Relaxed structures: La4Sb3O4

One point defect at a time was put into La4Sb3O4: O vacancy (site 2 of 3); La vacancy (site 2 of 3); La vacancy (site 3 of 3). The perfect cell has 33 atoms. Its lattice was held, and the atoms relaxed.

La4Sb3O4 (C2), relaxed in PBEsol:
{"group": "C2", "cell": {"a": 4.079, "b": 14.513, "c": 8.471, "beta": 90.0}, "sites": [["La", "2a", 0, 0.0016, 0], ["La", "2b", 0, 0.9848, 0.5], ["La", "4c", 0.0002, 0.335, 0.7605], ["O", "2a", 0, 0.4228, 0], ["O", "2b", 0, 0.3978, 0.5], ["O", "4c", 0.0003, 0.9163, 0.7551], ["Sb", "2a", 0, 0.7016, 0], ["Sb", "4c", 0.0027, 0.6425, 0.6825]]}

A neutral O vacancy (site 2 of 3) in La4Sb3O4 (C2), 33-atom cell, relaxed in PBEsol:
32
Lattice="-8.4706 -4.0789 0 0 -6.1183 7.2565 0 6.1183 7.2565" pbc="T T T"
O -6.388 -4.08 1.251
O -4.223 -2.031 1.471
La -6.394 -2.016 2.438
La -2.027 -2.019 2.423
Sb -8.438 -4.094 4.38
Sb -5.703 0.088 5.117
Sb -5.734 -4.102 5.205
Sb -2.737 -4.055 5.205
Sb -2.694 0.087 5.159
La 0 -2.039 7.2
La -8.428 2.037 7.23
La -0.043 2.041 7.23
La -4.226 -6.263 7.325
La -4.245 -1.895 7.325
La -4.235 2.039 7.478
O -8.415 -8.134 8.392
O -0.056 -0.024 8.392
O 0 4.079 8.384
O -6.317 -6.055 8.466
O -2.128 -6.057 8.465
O -6.343 -2.1 8.465
O -2.154 -2.103 8.466
O -2.083 2.04 8.507
O -4.248 -0.009 8.727
La -6.63 -4.081 9.713
La -1.841 -4.077 9.713
La -6.443 -0.021 9.679
La -2.077 -0.024 9.695
Sb -0.033 2.054 11.637
Sb 0 -2.039 11.676
Sb -5.776 -2.126 12.415
Sb -2.768 -2.128 12.373

A neutral La vacancy (site 2 of 3) in La4Sb3O4 (C2), 33-atom cell, relaxed in PBEsol:
32
Lattice="-8.4706 -4.0789 0 0 -6.1183 7.2565 0 6.1183 7.2565" pbc="T T T"
O -6.609 -4.079 1.368
O -4.244 -1.72 1.699
La -6.399 -2.072 2.314
La -2.113 -2.101 2.354
Sb -0.114 -0.012 4.295
Sb -2.601 -4.193 5.163
Sb -5.87 -3.965 5.163
Sb -5.842 0.408 5.32
Sb -2.634 0.705 5.415
La 0 -2.039 7.166
La -8.466 -2.008 7.288
La -0.005 6.087 7.288
La -4.23 -6.184 7.419
La -4.241 -1.974 7.419
O -6.411 -6.122 8.321
O -8.447 -4.111 8.323
O -0.023 -4.047 8.323
O -2.059 -2.036 8.321
O -2.087 -6.114 8.417
O -6.384 -2.044 8.417
O 0 4.079 8.413
O -4.235 -4.079 8.59
O -1.862 2.039 8.624
O -4.227 -0.319 8.955
La -6.428 -4.1 9.494
La -2.042 -4.058 9.494
La -2.071 0.033 9.571
La -6.358 0.061 9.611
Sb 0 -2.039 11.518
Sb -8.356 -2.027 11.552
Sb -2.629 -2.448 12.576
Sb -5.837 -2.745 12.672

A neutral La vacancy (site 3 of 3) in La4Sb3O4 (C2), 33-atom cell, relaxed in PBEsol:
32
Lattice="-8.4706 -4.0789 0 0 -6.1183 7.2565 0 6.1183 7.2565" pbc="T T T"
La -0.236 -0.015 0.299
O -6.515 -4.07 1.213
O -2.242 -0.051 1.538
O -4.341 -2.078 1.63
La -6.562 -2.036 2.462
La -2.188 -2.091 2.623
Sb -5.003 1.095 4.315
Sb -8.375 -4.126 4.457
Sb -5.379 -4.291 4.903
Sb -2.48 -4.624 5.332
Sb -2.609 -0.043 5.452
La -0.107 -2.055 7.337
La -0.187 2.01 7.292
La -4.382 -2.153 7.409
La -4.334 2.095 7.552
La -4.392 -6.101 7.671
O -6.527 -1.743 7.982
O -6.539 -6.464 8.23
O -0.346 -0.016 8.207
O -4.126 -4.055 8.523
O -2.21 -2.083 8.522
O -0.192 -4.093 8.62
O -4.362 0.008 8.597
O -2.256 2.08 8.603
O -0.21 4.038 8.597
La -6.522 -0.103 9.549
La -2.186 -0.044 9.559
La -2.231 -4.029 9.785
Sb -8.159 -2.639 11.631
Sb -7.999 -5.558 11.718
Sb -5.106 -2.138 11.93
Sb -2.318 -1.73 12.638
